Relaxed structures from a DFT study of randomly placed interstitial N atoms in Ru (P63/mmc); 3.1 per 100 lattice sites

They can include metastable forms, forms that only their symmetry keeps from distorting, and reference structures, such as a clean host or a free molecule. Many lattices were held, and may come from another functional. Learned potentials proposed many of the starting structures, and made any amorphous part.

A periodic cell (6 N and 192 Ru atoms), relaxed in PBEsol with the lattice free:
198
Lattice="5.42 -9.3665 -8.5282 10.8072 -0.0041 8.5117 -5.4072 -9.3523 8.5208" pbc="T T T"
Ru 5.415 -10.942 -5.308
Ru 4.099 -8.621 -5.309
Ru 6.78 -8.591 -5.323
Ru 2.72 -12.499 -3.206
Ru 5.43 -12.489 -3.201
Ru 4.066 -10.156 -3.195
Ru 9.466 -10.158 -3.211
Ru 6.769 -10.149 -3.206
Ru 2.704 -7.819 -3.191
Ru 5.426 -7.828 -3.219
Ru 8.124 -7.818 -3.218
Ru 4.064 -5.514 -3.165
Ru 2.721 -15.548 -1.099
Ru 4.076 -13.258 -1.076
Ru 6.773 -13.251 -1.079
Ru 2.716 -10.933 -1.066
Ru 5.412 -10.925 -1.088
Ru 8.123 -10.935 -1.082
Ru 10.819 -10.931 -1.105
Ru 1.359 -8.586 -1.069
Ru 4.064 -8.585 -1.073
Ru 6.764 -8.587 -1.08
Ru 9.456 -8.602 -1.104
Ru 12.163 -8.595 -1.097
Ru 5.415 -6.38 -1.087
Ru 2.662 -6.279 -1.087
Ru 8.148 -6.275 -1.101
Ru 3.948 -3.858 -1.072
Ru 1.371 -13.262 -1.042
Ru 1.35 -3.903 -1.041
N 5.419 -4.701 -0.005
Ru 4.065 -14.819 1.049
Ru 6.768 -14.816 1.033
Ru 0.014 -12.469 1.049
Ru 5.415 -12.466 1.022
Ru 8.124 -12.494 1.02
Ru 10.853 -12.487 0.981
Ru 12.171 -10.189 0.996
Ru 1.369 -10.137 1.036
Ru 6.755 -10.146 1.019
Ru 9.471 -10.146 1.03
Ru 10.72 -7.876 1.024
Ru 13.609 -7.883 1.018
Ru 8.124 -7.808 1.047
Ru 9.41 -5.444 1.044
Ru -0.032 -17.143 1.08
Ru 2.73 -17.028 1.094
Ru 1.38 -14.827 1.063
Ru 2.722 -12.479 1.051
Ru 14.883 -10.153 1.051
Ru 4.058 -10.146 1.055
Ru 5.401 -7.853 1.084
Ru 0.007 -7.793 1.06
Ru 2.705 -7.796 1.059
Ru 1.353 -5.473 1.069
Ru 3.952 -5.523 1.093
Ru 6.851 -5.545 1.102
Ru -0.002 -3.126 1.069
Ru 2.661 -3.145 1.105
Ru 5.419 -3.01 1.098
Ru 1.245 -0.842 1.096
N 12.169 -7.045 2.132
Ru 9.638 -13.395 3.037
Ru 8.147 -15.673 3.136
Ru 12.225 -13.294 3.144
Ru 6.662 -13.218 3.143
Ru 10.91 -10.911 3.135
Ru 8.017 -10.848 3.139
Ru 4.081 -17.938 3.204
Ru -0.005 -15.595 3.203
Ru 2.725 -15.587 3.218
Ru 5.395 -15.614 3.177
Ru -1.335 -13.373 3.166
Ru 1.398 -13.279 3.169
Ru 4.076 -13.245 3.185
Ru 0.11 -10.857 3.161
Ru 2.694 -10.909 3.177
Ru 5.421 -10.918 3.18
Ru 13.515 -10.93 3.178
Ru 12.165 -8.724 3.216
Ru 1.362 -8.583 3.184
Ru 4.049 -8.576 3.192
Ru 6.749 -8.588 3.193
Ru 9.424 -8.58 3.194
Ru -1.342 -8.525 3.175
Ru 8.123 -6.254 3.219
Ru 0.01 -6.231 3.191
Ru 2.696 -6.237 3.217
Ru 5.39 -6.241 3.203
Ru 10.708 -6.197 3.227
Ru 13.626 -6.2 3.208
Ru -1.327 -3.908 3.195
Ru 1.352 -3.904 3.21
Ru 4.052 -3.903 3.208
Ru 6.76 -3.898 3.204
Ru 9.455 -3.909 3.205
Ru 2.697 -1.563 3.206
Ru 5.413 -1.56 3.231
N 9.455 -11.755 4.215
N 8.137 -13.993 4.273
N -1.344 -11.697 4.269
Ru 8.118 -17.197 5.326
Ru 5.417 -17.145 5.32
Ru 9.565 -14.891 5.345
Ru 1.354 -14.815 5.31
Ru 4.078 -14.816 5.32
Ru 12.17 -14.808 5.3
Ru -2.808 -12.534 5.334
Ru 0.111 -12.537 5.338
Ru 2.695 -12.474 5.293
Ru 10.932 -12.525 5.346
Ru 5.369 -12.449 5.344
Ru 1.401 -10.104 5.33
Ru 4.053 -10.131 5.314
Ru 6.713 -10.101 5.347
Ru -1.345 -10.008 5.334
Ru -2.688 -7.795 5.309
Ru 0.008 -7.787 5.298
Ru 2.704 -7.79 5.318
Ru 5.396 -7.782 5.312
Ru 8.109 -7.813 5.332
Ru 10.795 -7.828 5.336
Ru 4.052 -5.456 5.317
Ru 6.753 -5.458 5.309
Ru 9.441 -5.461 5.348
Ru 12.156 -5.46 5.327
Ru -1.334 -5.449 5.319
Ru 1.353 -5.444 5.327
Ru 2.703 -3.122 5.318
Ru 5.405 -3.125 5.318
Ru 8.101 -3.119 5.315
Ru 10.803 -3.133 5.32
Ru 6.752 -0.779 5.321
Ru 6.674 -14.85 5.359
Ru 7.951 -12.345 5.445
Ru 9.422 -10.082 5.371
Ru 12.191 -10.147 5.354
Ru 9.485 -17.952 7.419
Ru 8.113 -15.605 7.44
Ru 1.468 -13.21 7.447
Ru -2.726 -11.02 7.443
Ru 0.049 -10.885 7.423
Ru 4.068 -8.567 7.439
Ru -4.151 -8.51 7.43
Ru -1.252 -8.497 7.444
Ru 2.7 -6.235 7.432
Ru 5.413 -6.24 7.428
Ru 8.1 -6.246 7.444
Ru 10.799 -6.249 7.447
Ru 4.054 -3.904 7.437
Ru 6.766 -3.909 7.432
Ru 8.104 -1.569 7.433
Ru 10.753 -1.589 7.428
Ru 5.4 -15.602 7.464
Ru 10.84 -15.611 7.455
Ru 6.732 -13.257 7.48
Ru 4.038 -13.244 7.456
Ru 9.462 -13.244 7.467
Ru 2.711 -10.915 7.459
Ru 5.391 -10.904 7.461
Ru 8.095 -10.879 7.519
Ru 10.814 -10.919 7.466
Ru 1.353 -8.565 7.451
Ru 6.746 -8.566 7.456
Ru 9.46 -8.567 7.48
Ru 0.005 -6.236 7.45
Ru 9.447 -3.909 7.451
N -2.709 -9.333 8.535
Ru 9.507 -14.806 9.531
Ru 2.714 -7.803 9.546
Ru 4.065 -5.494 9.501
Ru 6.76 -14.715 9.558
Ru 5.404 -12.482 9.575
Ru 8.097 -12.482 9.566
Ru 2.749 -12.445 9.616
Ru -1.247 -10.183 9.62
Ru 1.339 -10.133 9.582
Ru 4.054 -10.12 9.582
Ru 6.732 -10.118 9.568
Ru 9.473 -10.119 9.578
Ru 0.046 -7.763 9.607
Ru 5.417 -7.803 9.563
Ru 8.107 -7.797 9.575
Ru 6.773 -5.467 9.551
Ru 9.448 -5.473 9.575
Ru 8.119 -3.131 9.566
Ru 6.71 -13.239 11.701
Ru 2.691 -10.902 11.716
Ru 5.403 -10.92 11.708
Ru 8.009 -10.854 11.676
Ru 1.365 -8.563 11.717
Ru 4.046 -8.566 11.698
Ru 6.76 -8.598 11.709
Ru 5.451 -6.261 11.667
Ru 8.113 -6.24 11.705
Ru 4.043 -10.14 13.825
Ru 6.701 -10.123 13.848
Ru 5.401 -7.778 13.809

A periodic cell (6 N and 192 Ru atoms), relaxed in PBEsol with the lattice free:
198
Lattice="-8.1063 9.3628 -4.2653 -2.703 4.6762 12.7865 10.8076 9.3604 -0.0038" pbc="T T T"
Ru -5.411 10.93 -3.178
Ru -2.698 10.931 -3.163
Ru -4.049 13.275 -3.187
Ru -1.36 13.258 -3.183
Ru -0.008 15.605 -3.195
Ru 1.3 17.972 -3.159
Ru -6.754 8.728 -3.143
Ru 2.575 15.522 -3.144
Ru -1.359 5.476 -1.057
Ru -5.393 7.807 -1.054
Ru -2.692 7.804 -1.052
Ru -0.006 7.81 -1.057
Ru -4.046 10.149 -1.063
Ru -1.354 10.141 -1.061
Ru 1.343 10.139 -1.07
Ru 4.05 10.146 -1.065
Ru -5.402 12.49 -1.07
Ru -2.705 12.484 -1.064
Ru -0.01 12.478 -1.067
Ru 2.69 12.476 -1.06
Ru 5.402 12.474 -1.057
Ru 8.1 12.492 -1.065
Ru -1.363 14.816 -1.075
Ru -0.009 17.161 -1.066
Ru 2.693 17.167 -1.051
Ru -4.033 5.451 -1.03
Ru 1.334 5.472 -1.04
Ru 2.687 7.819 -1.037
Ru -6.751 10.164 -1.048
Ru 6.74 10.159 -1.048
Ru 1.332 14.805 -1.04
Ru 4.051 14.812 -1.045
Ru -6.743 8.588 1.038
Ru -8.093 10.929 1.041
Ru 2.699 10.905 1.036
Ru 1.341 13.247 1.046
Ru 4.056 13.253 1.049
Ru -2.706 15.585 1.049
Ru -0.019 15.594 1.022
Ru 2.703 15.6 1.036
Ru 5.42 15.61 1.031
Ru -1.356 17.923 1.023
Ru 1.35 17.947 1.044
Ru -0.009 1.573 1.091
Ru -1.361 3.915 1.07
Ru 1.342 3.915 1.072
Ru -2.696 6.248 1.066
Ru -0.003 6.246 1.065
Ru 2.695 6.244 1.064
Ru 5.389 6.242 1.067
Ru -4.045 8.583 1.06
Ru -1.353 8.582 1.064
Ru 1.338 8.583 1.067
Ru 4.046 8.583 1.067
Ru 6.744 8.583 1.062
Ru -5.392 10.916 1.058
Ru -2.696 10.92 1.059
Ru -0.005 10.909 1.054
Ru 5.403 10.917 1.054
Ru 8.102 10.93 1.069
Ru -6.744 13.257 1.059
Ru -4.048 13.253 1.054
Ru -1.361 13.253 1.053
Ru 6.761 13.259 1.053
Ru 1.251 14.877 3.14
Ru 4.165 14.885 3.145
Ru 2.75 17.177 3.139
Ru 0.003 3.13 3.2
Ru -4.05 5.468 3.184
Ru -1.338 5.461 3.186
Ru 1.354 5.456 3.189
Ru 4.048 5.459 3.195
Ru -5.393 7.796 3.187
Ru -2.696 7.798 3.187
Ru -0.008 7.787 3.188
Ru 2.703 7.786 3.181
Ru 5.408 7.783 3.18
Ru -6.746 10.135 3.178
Ru -4.035 10.138 3.185
Ru -1.352 10.128 3.192
Ru 1.356 10.138 3.185
Ru 4.048 10.128 3.176
Ru 6.759 10.13 3.188
Ru 9.457 10.146 3.205
Ru 2.704 12.355 3.154
Ru -8.083 12.462 3.175
Ru -5.377 12.466 3.153
Ru -2.708 12.474 3.184
Ru -0.045 12.45 3.152
Ru 5.452 12.459 3.156
Ru 8.119 12.49 3.18
Ru -4.053 14.798 3.178
Ru -1.334 14.808 3.184
Ru -2.741 17.13 3.157
Ru -0.022 17.051 3.152
Ru 1.442 19.559 3.156
N 2.712 14.031 4.239
N -0.003 18.725 4.29
Ru -1.336 3.903 5.32
Ru -2.695 6.235 5.309
Ru 0.007 6.22 5.292
Ru 2.71 6.231 5.31
Ru -4.04 8.581 5.315
Ru -1.357 8.571 5.299
Ru 1.356 8.567 5.284
Ru 4.061 8.556 5.284
Ru -8.045 10.899 5.31
Ru -5.384 10.928 5.315
Ru -2.709 10.922 5.296
Ru -0.005 10.929 5.291
Ru 2.709 10.867 5.292
Ru 5.398 10.925 5.258
Ru 8.118 10.925 5.295
Ru -9.548 13.199 5.277
Ru -6.638 13.217 5.256
Ru -4.06 13.237 5.316
Ru 1.238 13.212 5.315
Ru 4.165 13.219 5.318
Ru -1.352 13.253 5.315
Ru 6.762 13.269 5.279
Ru -5.379 15.621 5.305
Ru -2.701 15.587 5.329
Ru 5.454 15.625 5.336
Ru -4.053 17.89 5.348
Ru 1.46 17.873 5.348
Ru 4.055 17.927 5.312
Ru -0.042 15.572 5.364
Ru 2.722 15.706 5.355
Ru -1.463 17.871 5.367
Ru -0.03 20.398 5.351
N -8.113 14.046 6.368
Ru -1.336 5.476 7.423
Ru 1.352 5.467 7.421
Ru 0.015 7.718 7.374
Ru -2.732 7.794 7.427
Ru 2.742 7.78 7.423
Ru 4.062 9.992 7.403
Ru -6.714 10.123 7.445
Ru -1.439 10.197 7.419
Ru 1.4 10.158 7.392
Ru 6.704 10.16 7.376
Ru 2.572 12.537 7.419
Ru 5.53 12.525 7.414
Ru 8.097 12.516 7.401
Ru 6.754 14.817 7.448
Ru 1.374 19.42 7.449
Ru -5.388 7.803 7.461
Ru -4.036 10.146 7.452
Ru -8.02 12.418 7.478
Ru -5.369 12.46 7.478
Ru -2.706 12.474 7.455
Ru -0.008 12.524 7.457
Ru -4.065 14.82 7.46
Ru -1.368 14.81 7.473
Ru 1.351 14.818 7.477
Ru -6.662 14.851 7.504
Ru 4.066 14.877 7.451
Ru -5.402 17.138 7.496
Ru -2.713 17.138 7.492
Ru -0.009 17.168 7.483
Ru 2.696 17.17 7.501
Ru -1.393 19.47 7.481
Ru -0.117 21.881 7.485
N 4.041 11.711 8.422
N -0.017 9.357 8.564
N 1.34 21.06 8.631
Ru -2.754 6.285 9.559
Ru 0.007 6.333 9.558
Ru -1.461 8.52 9.638
Ru 1.446 8.52 9.647
Ru -4.041 8.591 9.594
Ru -5.41 10.911 9.597
Ru -2.744 10.95 9.615
Ru 0 11.041 9.635
Ru -6.708 13.276 9.635
Ru -4.05 13.263 9.602
Ru -1.359 13.253 9.599
Ru 1.298 13.28 9.613
Ru 6.788 13.275 9.593
Ru 4.037 13.355 9.612
Ru -2.718 15.591 9.599
Ru -0.015 15.605 9.594
Ru 2.714 15.604 9.59
Ru 5.39 15.594 9.598
Ru -1.367 17.938 9.598
Ru 1.338 17.899 9.619
Ru 4.05 17.945 9.595
Ru -7.992 10.837 9.663
Ru 2.667 10.895 9.664
Ru 5.423 10.88 9.655
Ru -1.453 5.557 11.727
Ru 2.681 12.488 11.74
Ru 5.396 12.495 11.748
Ru 6.753 14.824 11.733
Ru -2.731 7.797 11.753
Ru -0.002 7.836 11.771
Ru 1.34 10.138 11.769
Ru 4.041 10.134 11.756

A periodic cell (6 N and 192 Ru atoms), relaxed in PBEsol with the lattice free:
198
Lattice="1.347 -2.3363 12.7745 -12.166 -7.0245 0.0017 6.7567 -11.7026 -4.2642" pbc="T T T"
Ru -5.403 -17.165 -3.185
Ru -2.683 -17.163 -3.19
Ru 1.354 -14.861 -3.248
Ru -4.056 -14.81 -3.221
Ru -1.347 -14.808 -3.22
Ru 2.783 -12.579 -3.179
Ru -0.093 -12.503 -3.242
Ru 5.402 -12.48 -3.186
Ru 4.176 -10.159 -3.177
N 1.337 -11.713 -2.036
Ru -4.068 -17.978 -1.113
Ru -5.383 -15.59 -1.075
Ru 0.096 -15.566 -1.104
Ru -2.792 -15.535 -1.105
Ru -4.065 -13.264 -1.081
Ru -6.747 -13.229 -1.081
Ru -1.395 -13.241 -1.073
Ru -8.109 -10.922 -1.064
Ru -5.424 -10.912 -1.067
Ru -2.715 -10.912 -1.066
Ru 5.414 -10.927 -1.06
Ru 2.823 -10.847 -1.054
Ru -1.382 -8.697 -1.095
Ru -6.76 -8.581 -1.069
Ru -4.104 -8.604 -1.087
Ru 1.376 -8.553 -1.066
Ru 4.055 -8.568 -1.057
Ru -2.813 -6.191 -1.097
Ru 0.095 -6.175 -1.087
Ru 1.349 -3.9 -1.064
Ru 1.346 -13.413 -1.026
Ru 4.099 -13.304 -1.044
Ru -0.14 -10.87 -1
Ru 2.708 -6.222 -1.048
N -1.342 -16.395 0.001
N -1.362 -7.027 -0.005
Ru -5.308 -17.224 1.03
Ru -6.748 -14.694 1.036
Ru 5.407 -12.54 1.047
Ru -8.11 -7.82 1.048
Ru 2.656 -7.774 1.05
Ru -6.757 -5.48 1.047
Ru -2.797 -17.228 1.079
Ru -4.057 -14.777 1.063
Ru 1.38 -14.828 1.106
Ru -1.361 -14.713 1.103
Ru -8.095 -12.482 1.064
Ru -5.417 -12.481 1.062
Ru -2.712 -12.482 1.073
Ru -0.016 -12.502 1.084
Ru 2.707 -12.493 1.084
Ru -1.389 -10.169 1.118
Ru 3.945 -10.211 1.08
Ru -9.465 -10.137 1.069
Ru -6.766 -10.142 1.065
Ru -4.07 -10.124 1.067
Ru 1.354 -10.124 1.077
Ru -2.812 -7.86 1.101
Ru 0.08 -7.86 1.106
Ru -10.792 -7.811 1.064
Ru -5.404 -7.814 1.059
Ru -4.086 -5.449 1.076
Ru -1.347 -5.358 1.101
Ru 1.396 -5.425 1.09
Ru 0.001 -3.15 1.09
Ru -2.688 -3.138 1.074
N -6.754 -16.38 2.126
Ru -4.024 -17.964 3.204
Ru -1.345 -17.948 3.194
Ru -2.718 -15.591 3.208
Ru 0.001 -15.608 3.205
Ru 2.697 -15.622 3.2
Ru -5.316 -15.527 3.232
Ru -4.061 -13.262 3.205
Ru 1.347 -13.272 3.198
Ru 4.05 -13.273 3.194
Ru 6.745 -13.264 3.181
Ru -6.758 -13.207 3.213
Ru -1.358 -13.242 3.217
Ru 5.405 -11.047 3.208
Ru -8.117 -10.926 3.193
Ru -5.401 -10.926 3.193
Ru -2.718 -10.92 3.209
Ru -0.018 -10.924 3.194
Ru 2.651 -10.945 3.219
Ru -9.452 -8.591 3.197
Ru -6.764 -8.586 3.192
Ru -4.071 -8.595 3.22
Ru -1.368 -8.583 3.216
Ru 1.363 -8.575 3.218
Ru 3.957 -8.504 3.22
Ru -8.102 -6.377 3.17
Ru -5.371 -6.275 3.178
Ru -2.7 -6.248 3.211
Ru 0.006 -6.241 3.207
Ru 2.708 -6.237 3.205
Ru -4.065 -3.908 3.203
Ru -1.343 -3.906 3.223
Ru 1.354 -3.897 3.21
Ru 0.013 -1.576 3.186
Ru -4.045 -19.381 5.304
Ru -5.39 -17.155 5.306
Ru -2.702 -17.159 5.318
Ru -0.001 -17.165 5.311
Ru -6.767 -14.795 5.329
Ru -4.045 -14.802 5.344
Ru -1.353 -14.807 5.313
Ru 1.333 -14.825 5.309
Ru 4.053 -14.847 5.294
Ru -8.111 -12.48 5.326
Ru -5.409 -12.473 5.331
Ru -2.717 -12.473 5.327
Ru -0.016 -12.472 5.307
Ru 2.683 -12.486 5.318
Ru 5.365 -12.469 5.302
Ru -9.459 -10.158 5.325
Ru -6.752 -10.15 5.318
Ru -4.059 -10.152 5.326
Ru -1.363 -10.138 5.325
Ru 1.318 -10.13 5.297
Ru 4.05 -10.125 5.309
Ru -8.108 -7.861 5.347
Ru -10.813 -7.801 5.326
Ru -5.412 -7.801 5.33
Ru -2.71 -7.808 5.323
Ru -0.009 -7.801 5.322
Ru 2.686 -7.783 5.335
Ru -4.059 -5.482 5.32
Ru -1.346 -5.469 5.315
Ru 1.347 -5.464 5.324
Ru -2.707 -3.136 5.332
Ru 0.007 -3.13 5.333
Ru -6.648 -5.532 5.355
Ru -1.342 -17.945 7.447
Ru -5.409 -15.59 7.441
Ru -2.696 -15.589 7.443
Ru -0.016 -15.603 7.413
Ru 2.685 -15.594 7.427
Ru 4.051 -13.397 7.41
Ru 1.286 -13.282 7.402
Ru -1.377 -13.249 7.435
Ru 6.694 -13.222 7.441
Ru -8.096 -10.929 7.428
Ru -5.409 -10.919 7.449
Ru -2.719 -10.92 7.448
Ru -0.014 -10.905 7.446
Ru 2.575 -10.823 7.393
Ru 5.525 -10.841 7.408
Ru -9.459 -8.596 7.448
Ru -6.751 -8.59 7.45
Ru -4.061 -8.587 7.448
Ru 4.05 -8.522 7.42
Ru -2.707 -6.247 7.444
Ru -0.011 -6.237 7.439
Ru 2.695 -6.23 7.443
Ru -1.361 -3.921 7.422
Ru 1.356 -3.918 7.434
Ru -4.062 -17.88 7.465
Ru -6.755 -13.25 7.452
Ru -4.062 -13.244 7.452
Ru -1.367 -8.575 7.45
Ru 1.332 -8.572 7.457
Ru -5.396 -6.253 7.476
N 4.039 -11.692 8.425
Ru -0.054 -12.464 9.531
Ru -9.35 -10.216 9.54
Ru -0.1 -3.192 9.539
Ru -5.375 -17.12 9.609
Ru -6.763 -14.824 9.577
Ru -4.066 -14.8 9.573
Ru -1.356 -14.815 9.563
Ru -8.109 -12.474 9.579
Ru -5.411 -12.469 9.576
Ru -2.732 -12.479 9.57
Ru 2.604 -12.442 9.56
Ru -6.768 -10.147 9.575
Ru -4.065 -10.14 9.572
Ru -1.378 -10.137 9.561
Ru 1.306 -10.117 9.587
Ru 4.051 -10.036 9.59
Ru -8.068 -7.78 9.56
Ru -5.409 -7.812 9.585
Ru -2.724 -7.804 9.554
Ru -0.017 -7.786 9.566
Ru 2.716 -7.79 9.556
Ru -4.064 -5.469 9.579
Ru -1.361 -5.458 9.565
Ru 1.347 -5.496 9.557
N -10.798 -9.377 10.611
Ru -8.075 -10.939 11.725
Ru -6.776 -8.583 11.712
Ru -4.048 -8.581 11.705
Ru -9.361 -8.522 11.736
Ru -5.42 -6.252 11.704
Ru -2.704 -6.263 11.695
Ru 0.003 -6.2 11.686
Ru 1.357 -4.009 11.744
Ru -1.405 -3.932 11.713
